Relaxed surfaces of ScAlAu2 (Fm-3m)

Miller indices refer to the conventional cell with roughly a = 6.6 Å. A slab's termination, or an adsorbate's site, needn't be the most stable one. Unless it was free, the lattice is the bulk crystal's, which may come from another functional.

A (110) slab (7 Al, 14 Au and 7 Sc atoms), relaxed in r2SCAN:
28
Lattice="4.6311 0 0 0 6.5493 0 0 0 28.7932" pbc="T T F"
Sc 0 0 7.359
Au 2.316 1.676 7.509
Au 2.316 4.873 7.509
Al 0 3.275 7.605
Al 2.316 0 9.708
Au 0 1.544 9.762
Sc 2.316 3.275 9.78
Au 0 5.005 9.762
Al 0 3.275 12.033
Sc 0 0 12.123
Au 2.316 1.624 12.076
Au 2.316 4.926 12.076
Al 2.316 0 14.397
Au 0 1.685 14.397
Sc 2.316 3.275 14.397
Au 0 4.865 14.397
Sc 0 0 16.67
Au 2.316 1.624 16.718
Au 2.316 4.926 16.718
Al 0 3.275 16.76
Au 0 1.544 19.031
Sc 2.316 3.275 19.013
Au 0 5.005 19.031
Al 2.316 0 19.085
Al 0 3.275 21.188
Au 2.316 1.676 21.284
Au 2.316 4.873 21.284
Sc 0 0 21.434

A (331) slab (14 Al, 28 Au and 14 Sc atoms), relaxed in r2SCAN:
56
Lattice="9.2622 0 0 2.3155 10.0932 0 0 0 25.4176" pbc="T T F"
Al 4.624 3.027 7.772
Au 2.437 1.511 8.162
Au 6.866 1.587 8.199
Sc 7.003 10.062 8.209
Sc 9.228 0.026 8.289
Au 4.627 5.593 8.527
Au 9.296 8.35 8.508
Au 4.619 8.558 8.592
Al 2.335 6.97 8.97
Al 6.935 7.007 9.062
Au 9.253 5.437 9.336
Sc 2.47 3.944 9.552
Sc 6.78 3.985 9.59
Au 9.282 2.503 9.672
Au 4.612 2.145 10.385
Al 2.314 0.515 10.553
Al 6.928 0.521 10.572
Au 2.319 9.002 10.837
Au 6.925 9.194 10.838
Sc 4.656 7.368 11.105
Sc 9.225 7.493 11.158
Au 2.344 5.844 11.614
Au 6.919 5.873 11.729
Al 9.257 4.27 11.853
Al 4.627 4.261 12.042
Au 6.999 2.713 12.155
Au 2.263 2.772 12.206
Sc 9.275 1.111 12.471
Sc 4.618 1.014 12.947
Au 4.683 9.446 13.212
Au 9.21 9.505 13.263
Al 2.319 7.957 13.376
Al 6.952 7.948 13.565
Au 9.29 6.345 13.689
Au 4.603 6.374 13.803
Sc 6.984 4.725 14.26
Sc 2.29 4.85 14.313
Au 9.284 3.024 14.579
Au 4.628 3.216 14.58
Al 6.965 1.604 14.846
Al 2.317 1.61 14.865
Au 2.335 10.073 15.032
Au 6.927 9.716 15.746
Sc 9.428 8.233 15.828
Sc 4.476 8.274 15.865
Au 6.956 6.781 16.081
Al 4.612 5.248 16.448
Al 9.274 5.211 16.356
Au 2.328 3.66 16.825
Au 6.912 3.868 16.909
Au 2.32 6.625 16.891
Sc 4.665 2.099 17.129
Au 7.027 0.538 17.219
Sc 9.206 2.156 17.209
Au 2.194 0.614 17.256
Al 2.323 9.191 17.645

A (111) slab (8 Al, 16 Au and 8 Sc atoms), relaxed in r2SCAN with the first 14 atoms held:
32
Lattice="4.6311 0 0 0 8.0213 0 0 0 30.025" pbc="T T F"
Sc 0 2.674 12.177
Sc 2.316 6.684 12.177
Au 2.316 1.337 13.122
Au 0 5.348 13.122
Al 0 0 14.067
Al 2.316 4.011 14.067
Au 0 2.674 15.013
Au 2.316 6.684 15.013
Sc 2.316 1.337 15.958
Sc 0 5.348 15.958
Au 0 0 16.903
Au 2.316 4.011 16.903
Al 0 2.674 17.848
Al 2.316 6.684 17.848
Au 0 5.41 7.91
Sc 2.316 3.97 8.38
Sc 0 0.108 8.522
Au 0 2.693 9.243
Au 2.316 6.788 9.166
Al 2.316 1.35 10.26
Al 0 5.359 10.456
Au 2.316 4.024 11.133
Au 0 8.006 11.289
Au 2.316 1.317 18.723
Au 0 5.409 18.809
Sc 2.316 4.013 19.701
Sc 0 0.025 19.986
Au 2.316 6.879 21.425
Al 2.316 1.418 21.463
Au 0 2.566 21.459
Al 0 5.343 21.529
Au 2.316 4.141 22.261

A (211) slab (8 Al, 16 Au and 8 Sc atoms), relaxed in r2SCAN with the first 16 atoms held:
32
Lattice="4.6311 0 0 0 11.3438 0 0 0 24.2581" pbc="T T F"
Au 0 0.945 10.124
Sc 0 3.781 10.124
Au 0 6.617 10.124
Al 0 9.453 10.124
Sc 2.316 0 11.461
Au 2.316 2.836 11.461
Al 2.316 5.672 11.461
Au 2.316 8.508 11.461
Al 0 1.891 12.798
Au 0 4.727 12.798
Sc 0 7.563 12.798
Au 0 10.398 12.798
Au 2.316 0.945 14.134
Sc 2.316 3.781 14.134
Au 2.316 6.617 14.134
Al 2.316 9.453 14.134
Sc 0 11.303 7.53
Au 0 2.797 7.634
Al 0 5.667 7.593
Au 0 8.459 7.7
Au 2.316 4.538 7.811
Al 2.316 1.828 8.628
Au 2.316 10.299 8.625
Sc 2.316 7.315 8.665
Sc 0 0.248 15.594
Al 0 5.734 15.63
Au 0 8.607 15.633
Au 0 3.025 16.447
Au 2.316 4.765 16.624
Au 2.316 10.447 16.558
Al 2.316 1.896 16.665
Sc 2.316 7.604 16.728
